Relaxed structures: I4/mmm NbPd3(112) on Pmmn Cu3Al(001)

3 cells of NbPd3(112) on 4 of Cu3Al(001), with [11-1] along [010]; the film is strained by +5.0% and +1.0% in the plane and −1.9% along its normal. The learned potential PET-MAD placed the film on the substrate, for up to three pairs of terminations. DFT then relaxed up to 6 Å on each side of the interface, with the rest of the substrate held and the rest of the film rigid, and the same atoms of each slab alone.

The interface (24 Al, 72 Cu, 18 Nb and 54 Pd atoms), relaxed in r2SCAN+rVV10:
168
Lattice="0 5.0961 0 -16.7006 0 0 0 0 38.4" pbc="T T F"
Al -14.613 5.094 6.823
Al -10.438 5.094 6.823
Al -6.263 5.094 6.823
Al -2.088 5.094 6.823
Cu -14.611 2.546 6.869
Cu -10.436 2.546 6.869
Cu -6.261 2.546 6.869
Cu -2.086 2.546 6.869
Cu -12.525 1.275 7.469
Cu -8.35 1.275 7.469
Cu -4.175 1.275 7.469
Cu 0 1.275 7.469
Cu -12.524 3.814 7.47
Cu -8.349 3.814 7.47
Cu -4.174 3.814 7.47
Cu 0.001 3.814 7.47
Cu -14.614 1.273 9.015
Cu -10.439 1.273 9.015
Cu -6.264 1.273 9.015
Cu -2.089 1.273 9.015
Cu -14.613 3.821 9.015
Cu -10.438 3.821 9.015
Cu -6.262 3.821 9.015
Cu -2.087 3.821 9.015
Al -12.526 2.548 9.724
Al -8.351 2.548 9.724
Al -4.176 2.548 9.724
Al -0.001 2.548 9.724
Cu -12.526 5.095 9.701
Cu -8.351 5.095 9.701
Cu -4.176 5.095 9.701
Cu 0 5.095 9.701
Al -14.613 0 11.209
Al -10.438 0 11.209
Al -6.263 0 11.209
Al -2.088 0 11.209
Cu -14.613 2.546 11.206
Cu -10.438 2.546 11.206
Cu -6.263 2.546 11.206
Cu -2.087 2.546 11.206
Cu -12.525 1.27 11.94
Cu -8.35 1.27 11.94
Cu -4.175 1.27 11.94
Cu 0 1.27 11.94
Cu -12.525 3.826 11.94
Cu -8.35 3.826 11.94
Cu -4.175 3.826 11.94
Cu 0 3.826 11.94
Cu -14.613 1.278 13.39
Cu -10.438 1.278 13.39
Cu -6.263 1.278 13.39
Cu -2.088 1.278 13.39
Cu -14.613 3.818 13.39
Cu -10.438 3.818 13.39
Cu -6.263 3.818 13.39
Cu -2.088 3.818 13.39
Cu -4.175 0.005 14.14
Cu 0 0.004 14.136
Al -12.526 2.55 14.13
Al -8.348 2.55 14.131
Al -4.174 2.552 14.14
Al 0 2.552 14.139
Cu -12.525 5.094 14.124
Cu -8.35 5.095 14.124
Al -2.087 0.017 15.614
Cu -2.086 2.548 15.637
Al -14.613 5.084 15.617
Al -10.436 5.079 15.627
Al -6.259 5.086 15.619
Cu -14.611 2.548 15.657
Cu -10.436 2.521 15.656
Cu -6.261 2.55 15.658
Cu -12.507 1.257 16.317
Cu -8.364 1.259 16.32
Cu -12.542 3.812 16.326
Cu -8.331 3.817 16.326
Cu -4.153 1.289 16.356
Cu -0.018 1.288 16.351
Cu -16.676 3.835 16.36
Cu -4.194 3.834 16.367
Cu -14.632 1.223 17.786
Cu -6.241 1.229 17.79
Cu -10.442 3.775 17.788
Cu -2.083 3.816 17.788
Cu -10.43 1.199 17.997
Cu -2.078 1.285 17.962
Cu -14.606 3.807 18.005
Cu -6.251 3.808 18.012
Cu -4.127 0.019 18.502
Cu -0.034 0.012 18.495
Al -12.537 2.491 18.459
Al -8.339 2.509 18.458
Al -16.677 2.567 18.55
Cu -12.536 5.047 18.47
Cu -8.327 5.047 18.47
Al -4.18 2.56 18.562
Pd -14.509 1.384 20.343
Pd -10.366 3.925 20.331
Pd -6.244 1.385 20.353
Nb -2.034 3.926 20.439
Pd -11.742 1.387 20.498
Pd -9.007 1.387 20.517
Pd -15.883 3.87 20.54
Pd -3.38 1.388 20.554
Pd -0.677 1.387 20.56
Pd -4.883 3.871 20.56
Nb -13.182 3.967 20.705
Nb -7.574 3.966 20.693
Pd -13.169 2.246 22.71
Nb -15.944 2.316 22.715
Pd -7.584 2.254 22.714
Nb -4.81 2.31 22.723
Pd -2.028 2.317 22.727
Nb -10.378 2.393 22.673
Pd -0.65 4.85 22.715
Pd -14.563 4.919 22.732
Pd -11.751 4.865 22.724
Pd -9 4.863 22.729
Pd -6.199 4.922 22.738
Pd -3.406 4.855 22.717
Pd -15.952 0.703 24.944
Pd -10.378 0.724 24.936
Pd -4.804 0.703 24.947
Pd -3.428 3.246 24.928
Pd -0.625 3.245 24.927
Pd -14.558 3.254 24.921
Pd -11.763 3.252 24.925
Pd -8.993 3.251 24.927
Pd -6.196 3.253 24.924
Nb -13.155 0.702 24.975
Nb -7.601 0.702 24.976
Nb -2.026 0.698 24.952
Pd -14.543 1.646 27.14
Pd -11.778 1.647 27.141
Pd -8.976 1.646 27.14
Pd -6.211 1.647 27.141
Pd -3.409 1.646 27.14
Pd -0.644 1.647 27.141
Nb -15.944 4.195 27.138
Pd -13.161 4.196 27.139
Nb -10.377 4.195 27.138
Pd -7.594 4.196 27.139
Nb -4.81 4.195 27.138
Pd -2.027 4.196 27.139
Pd -15.947 2.609 29.339
Pd -10.38 2.609 29.339
Pd -4.813 2.609 29.339
Pd -14.561 0.032 29.35
Pd -11.758 0.028 29.35
Pd -8.994 0.032 29.35
Pd -6.191 0.028 29.35
Pd -3.427 0.032 29.35
Pd -0.624 0.028 29.35
Nb -13.159 2.548 29.441
Nb -7.593 2.548 29.441
Nb -2.026 2.548 29.441
Nb -15.943 1.024 31.382
Nb -10.376 1.024 31.382
Nb -4.809 1.024 31.382
Pd -14.545 3.439 31.543
Pd -11.776 3.439 31.545
Pd -8.978 3.439 31.543
Pd -6.209 3.439 31.545
Pd -3.411 3.439 31.543
Pd -0.643 3.439 31.545
Pd -13.161 0.982 31.604
Pd -7.595 0.982 31.604
Pd -2.028 0.982 31.604

The strained slab of I4/mmm NbPd3(112) alone (18 Nb and 54 Pd atoms), relaxed in r2SCAN+rVV10:
72
Lattice="0 5.0961 0 -16.7006 0 0 0 0 25.6" pbc="T T F"
Pd -15.94 3.895 7.212
Pd -10.373 3.896 7.212
Pd -4.806 3.896 7.212
Pd -0.61 1.45 7.298
Pd -14.568 1.45 7.297
Pd -11.743 1.45 7.298
Pd -9.001 1.452 7.297
Pd -6.177 1.451 7.298
Pd -3.434 1.452 7.297
Nb -13.155 3.893 7.457
Nb -7.588 3.892 7.457
Nb -2.021 3.892 7.458
Nb -15.939 2.365 9.4
Nb -10.372 2.366 9.4
Nb -4.805 2.366 9.4
Pd -13.156 2.308 9.503
Pd -7.589 2.308 9.503
Pd -2.022 2.308 9.503
Pd -14.546 4.859 9.483
Pd -11.765 4.859 9.483
Pd -8.98 4.859 9.483
Pd -6.198 4.859 9.483
Pd -3.413 4.859 9.483
Pd -0.631 4.858 9.483
Pd -15.94 0.716 11.691
Nb -13.157 0.69 11.729
Pd -10.373 0.716 11.691
Nb -7.59 0.69 11.729
Pd -4.806 0.716 11.691
Nb -2.023 0.691 11.729
Pd -14.563 3.257 11.698
Pd -11.751 3.257 11.698
Pd -8.996 3.257 11.697
Pd -6.184 3.257 11.698
Pd -3.429 3.257 11.698
Pd -0.617 3.257 11.698
Pd -14.54 1.65 13.9
Pd -8.973 1.65 13.9
Pd -3.406 1.65 13.9
Pd -11.774 1.651 13.901
Pd -6.207 1.651 13.901
Pd -0.641 1.651 13.901
Nb -15.941 4.198 13.898
Pd -13.158 4.199 13.899
Nb -10.374 4.198 13.898
Pd -7.591 4.199 13.899
Nb -4.807 4.198 13.898
Pd -2.024 4.199 13.899
Pd -14.558 0.035 16.11
Pd -11.755 0.031 16.11
Pd -8.991 0.035 16.11
Pd -6.188 0.031 16.11
Pd -3.424 0.035 16.11
Pd -0.621 0.031 16.11
Pd -15.944 2.612 16.099
Pd -10.377 2.612 16.099
Pd -4.81 2.612 16.099
Nb -13.156 2.552 16.201
Nb -7.589 2.552 16.201
Nb -2.022 2.552 16.201
Nb -15.94 1.028 18.142
Nb -10.373 1.028 18.142
Nb -4.806 1.028 18.142
Pd -14.541 3.442 18.303
Pd -11.773 3.443 18.306
Pd -8.975 3.442 18.303
Pd -6.206 3.443 18.306
Pd -3.408 3.442 18.303
Pd -0.639 3.443 18.306
Pd -13.158 0.986 18.364
Pd -7.591 0.986 18.364
Pd -2.024 0.986 18.364

The interface (24 Al, 72 Cu, 18 Nb and 54 Pd atoms), relaxed in r2SCAN+rVV10:
168
Lattice="0 5.0961 0 -16.7006 0 0 0 0 38.4" pbc="T T F"
Cu -14.615 1.264 6.854
Cu -10.44 1.264 6.854
Cu -6.264 1.264 6.854
Cu -2.089 1.264 6.854
Cu -14.615 3.83 6.853
Cu -10.44 3.83 6.853
Cu -6.265 3.83 6.853
Cu -2.089 3.83 6.853
Al -12.526 2.549 7.375
Al -8.351 2.549 7.375
Al -4.176 2.549 7.375
Al -0.001 2.549 7.375
Cu -12.525 5.094 7.455
Cu -8.35 5.094 7.455
Cu -4.175 5.094 7.455
Cu 0 5.094 7.455
Al -14.611 0 8.996
Al -10.436 0 8.996
Al -6.261 0 8.996
Al -2.086 0 8.996
Cu -14.613 2.547 9.011
Cu -10.438 2.547 9.011
Cu -6.263 2.547 9.011
Cu -2.087 2.547 9.011
Cu -12.525 1.281 9.702
Cu -8.35 1.281 9.702
Cu -4.175 1.281 9.702
Cu 0 1.281 9.702
Cu -12.526 3.815 9.702
Cu -8.351 3.815 9.702
Cu -4.176 3.815 9.702
Cu -0.001 3.815 9.702
Cu -14.613 1.276 11.182
Cu -10.438 1.276 11.182
Cu -6.263 1.276 11.182
Cu -2.087 1.276 11.182
Cu -14.613 3.819 11.18
Cu -10.438 3.819 11.18
Cu -6.263 3.819 11.18
Cu -2.088 3.819 11.18
Cu -12.525 0 11.911
Cu -8.35 0 11.911
Cu -4.175 0 11.911
Cu 0 0 11.911
Al -12.525 2.548 11.923
Al -8.35 2.548 11.923
Al -4.175 2.548 11.923
Al 0 2.548 11.923
Al -14.613 0 13.376
Al -10.438 0 13.376
Al -6.263 0 13.376
Al -2.088 0 13.376
Cu -14.613 2.548 13.389
Cu -10.438 2.548 13.389
Cu -6.263 2.548 13.389
Cu -2.088 2.548 13.389
Cu -16.697 1.268 14.129
Cu -12.53 1.268 14.129
Cu -8.347 1.27 14.128
Cu -4.179 1.27 14.128
Cu -12.526 3.826 14.128
Cu -8.354 3.834 14.13
Cu -4.172 3.834 14.13
Cu 0.001 3.827 14.129
Cu -14.614 1.258 15.633
Cu -10.434 1.278 15.612
Cu -6.263 1.272 15.613
Cu -2.093 1.279 15.612
Cu -14.614 3.819 15.622
Cu -10.44 3.824 15.615
Cu -6.263 3.842 15.597
Cu -2.087 3.825 15.615
Cu -8.328 0.008 16.321
Cu -4.199 0.008 16.321
Al -12.502 2.543 16.306
Al -0.025 2.544 16.306
Al -8.367 2.562 16.314
Al -4.16 2.563 16.315
Cu -16.674 5.091 16.308
Cu -12.554 5.091 16.307
Al -10.416 0.002 17.806
Al -2.111 0.003 17.806
Cu -14.613 2.535 17.766
Cu -6.264 2.574 17.761
Cu -10.422 2.54 17.994
Cu -2.109 2.54 17.997
Al -6.266 5.089 18.06
Al -14.617 5.069 18.19
Cu -12.516 1.287 18.451
Cu -8.312 1.3 18.458
Cu -4.218 1.298 18.459
Cu -0.012 1.29 18.451
Cu -12.479 3.791 18.455
Cu -8.341 3.818 18.495
Cu -4.188 3.82 18.497
Cu -0.05 3.79 18.455
Pd -14.631 2.528 20.3
Pd -10.502 5.054 20.302
Pd -2.054 5.051 20.303
Nb -6.277 2.481 20.399
Pd -15.998 0.012 20.519
Pd -13.258 0.012 20.516
Pd -4.92 0.02 20.549
Pd -9.148 2.469 20.528
Pd -3.406 2.466 20.533
Pd -7.636 0.021 20.551
Nb -11.828 2.539 20.643
Nb -0.726 2.538 20.64
Nb -14.628 0.985 22.65
Pd -11.821 0.867 22.699
Nb -9.059 0.928 22.686
Pd -6.278 0.915 22.721
Nb -3.497 0.926 22.687
Pd -0.736 0.868 22.699
Pd -16.009 3.458 22.694
Pd -13.248 3.458 22.693
Pd -10.454 3.518 22.704
Pd -7.658 3.457 22.678
Pd -4.898 3.458 22.678
Pd -2.1 3.519 22.706
Pd -16.014 1.856 24.901
Pd -13.243 1.856 24.901
Pd -10.447 1.861 24.902
Pd -7.681 1.854 24.901
Pd -4.875 1.854 24.901
Pd -2.11 1.861 24.902
Pd -14.629 4.422 24.906
Nb -11.851 4.396 24.942
Pd -9.056 4.404 24.913
Nb -6.278 4.394 24.919
Pd -3.501 4.403 24.914
Nb -0.706 4.396 24.942
Pd -16.029 0.249 27.113
Pd -13.227 0.248 27.113
Pd -10.462 0.249 27.113
Pd -7.661 0.248 27.113
Pd -4.895 0.249 27.113
Pd -2.094 0.248 27.113
Nb -14.628 2.796 27.11
Pd -11.845 2.798 27.111
Nb -9.062 2.796 27.11
Pd -6.279 2.798 27.111
Nb -3.495 2.796 27.11
Pd -0.712 2.798 27.111
Pd -14.631 1.21 29.312
Pd -9.065 1.21 29.312
Pd -3.498 1.21 29.312
Pd -16.009 3.726 29.322
Pd -13.246 3.729 29.323
Pd -10.442 3.726 29.322
Pd -7.679 3.729 29.323
Pd -4.875 3.726 29.322
Pd -2.112 3.729 29.323
Nb -11.844 1.15 29.414
Nb -6.277 1.15 29.414
Nb -0.71 1.15 29.414
Nb -14.627 4.722 31.354
Nb -9.06 4.722 31.354
Nb -3.494 4.722 31.354
Pd -16.028 2.041 31.518
Pd -13.229 2.041 31.516
Pd -10.461 2.041 31.518
Pd -7.662 2.041 31.516
Pd -4.894 2.041 31.518
Pd -2.095 2.041 31.516
Pd -11.846 4.68 31.577
Pd -6.279 4.68 31.577
Pd -0.712 4.68 31.577
